Relaxed crystal structures

LaPN2 (C2/c), relaxed in r2SCAN:
{"group": "C2/c", "cell": {"a": 7.01, "b": 6.364, "c": 6.983, "beta": 116.07}, "sites": [["La", "4e", 0, 0.1501, 0.25], ["P", "4e", 0, 0.6561, 0.25], ["N", "8f", 0.1207, 0.2095, 0.6434]]}
